Relaxed surfaces of Ta3Nb2Te (P21/c)

Miller indices refer to the conventional cell with roughly a = 16.9 Å, b = 4.5 Å, c = 6.8 Å, beta = 91.1°. A slab's termination, or an adsorbate's site, needn't be the most stable one. Unless it was free, the lattice is the bulk crystal's, which may come from another functional.

A (100) slab (8 Nb, 12 Ta and 4 Te atoms), relaxed in r2SCAN:
24
Lattice="4.5526 0 0 0 6.8345 0 0 0 28.4558" pbc="T T F"
Te 1.509 2.349 7.447
Te 0.767 5.766 7.447
Nb 1.138 0.642 9.609
Nb 3.497 2.35 9.593
Nb 1.138 4.059 9.609
Nb 3.332 5.767 9.593
Ta 3.411 0.642 11.911
Ta 1.141 2.35 11.921
Ta 3.418 4.06 11.911
Ta 1.135 5.768 11.921
Ta 1.138 0.641 14.246
Ta 3.414 2.351 14.21
Ta 1.138 4.058 14.246
Ta 3.415 5.768 14.21
Ta 3.417 0.642 16.535
Ta 1.135 2.349 16.544
Ta 3.411 4.059 16.535
Ta 1.142 5.767 16.544
Nb 3.414 2.35 18.847
Nb 3.415 5.767 18.847
Nb 1.22 0.642 18.863
Nb 1.056 4.059 18.863
Te 3.785 0.643 21.009
Te 3.043 4.06 21.009

A (100) slab with Cl added as an adsorbate (1 Cl, 16 Nb, 24 Ta and 8 Te atoms), relaxed in r2SCAN with the first 28 atoms held:
49
Lattice="4.5526 6.8345 0 -4.5526 6.8345 0 0 0 28.4558" pbc="T T F"
Te 1.509 2.349 6.197
Te -3.785 5.766 6.197
Te 0.767 5.766 6.197
Te 1.509 9.183 6.197
Nb -1.056 2.35 8.343
Nb -1.22 5.767 8.343
Nb 3.332 5.767 8.343
Nb -1.056 9.185 8.343
Nb 1.138 4.059 8.359
Nb -3.415 7.476 8.359
Nb 1.138 7.476 8.359
Nb 1.138 10.894 8.359
Ta 1.141 2.35 10.671
Ta -1.135 4.06 10.661
Ta -3.417 5.768 10.671
Ta 1.135 5.768 10.671
Ta -1.142 7.477 10.661
Ta 3.411 7.477 10.661
Ta 1.141 9.185 10.671
Ta -1.135 10.894 10.661
Ta -1.138 2.351 12.96
Ta 1.138 4.058 12.996
Ta -1.138 5.768 12.96
Ta 3.415 5.768 12.96
Ta -3.415 7.476 12.996
Ta 1.138 7.476 12.996
Ta -1.138 9.185 12.96
Ta 1.138 10.893 12.996
Ta 1.136 2.372 15.263
Ta -1.146 4.07 15.296
Ta -3.412 5.767 15.347
Ta 1.139 5.767 15.253
Ta -1.145 7.465 15.296
Ta 3.42 7.465 15.297
Ta 1.136 9.163 15.263
Ta -1.133 10.904 15.297
Nb -1.138 2.348 17.607
Nb 1.136 4.114 17.606
Nb 1.136 7.42 17.606
Nb -3.415 7.609 17.589
Nb -1.138 9.187 17.607
Nb 1.138 10.76 17.589
Nb -1.149 5.767 17.669
Nb 3.422 5.767 17.669
Cl -3.422 5.767 19.287
Te -0.628 3.969 19.799
Te -0.628 7.566 19.799
Te 2.892 7.568 19.802
Te -1.66 10.801 19.801

A (100) slab (16 Nb, 24 Ta and 8 Te atoms), relaxed in r2SCAN with the first 28 atoms held:
48
Lattice="4.5526 6.8345 0 -4.5526 6.8345 0 0 0 28.4558" pbc="T T F"
Te 1.509 2.349 6.197
Te -3.785 5.766 6.197
Te 0.767 5.766 6.197
Te 1.509 9.183 6.197
Nb -1.056 2.35 8.343
Nb -1.22 5.767 8.343
Nb 3.332 5.767 8.343
Nb -1.056 9.185 8.343
Nb 1.138 4.059 8.359
Nb -3.415 7.476 8.359
Nb 1.138 7.476 8.359
Nb 1.138 10.894 8.359
Ta 1.141 2.35 10.671
Ta -1.135 4.06 10.661
Ta -3.417 5.768 10.671
Ta 1.135 5.768 10.671
Ta -1.142 7.477 10.661
Ta 3.411 7.477 10.661
Ta 1.141 9.185 10.671
Ta -1.135 10.894 10.661
Ta -1.138 2.351 12.96
Ta 1.138 4.058 12.996
Ta -1.138 5.768 12.96
Ta 3.415 5.768 12.96
Ta -3.415 7.476 12.996
Ta 1.138 7.476 12.996
Ta -1.138 9.185 12.96
Ta 1.138 10.893 12.996
Ta 1.135 2.35 15.294
Ta -1.143 4.06 15.287
Ta -3.411 5.768 15.295
Ta 1.142 5.767 15.293
Ta -1.133 7.477 15.286
Ta 3.42 7.476 15.286
Ta 1.135 9.184 15.294
Ta -1.142 10.893 15.286
Nb -1.137 2.352 17.604
Nb 1.054 4.06 17.614
Nb -1.14 5.77 17.604
Nb 3.414 5.766 17.604
Nb -3.334 7.476 17.613
Nb 1.223 7.476 17.616
Nb -1.138 9.186 17.603
Nb 1.057 10.894 17.613
Te -1.522 4.062 19.763
Te -0.744 7.479 19.763
Te 3.791 7.477 19.762
Te -1.531 10.894 19.764
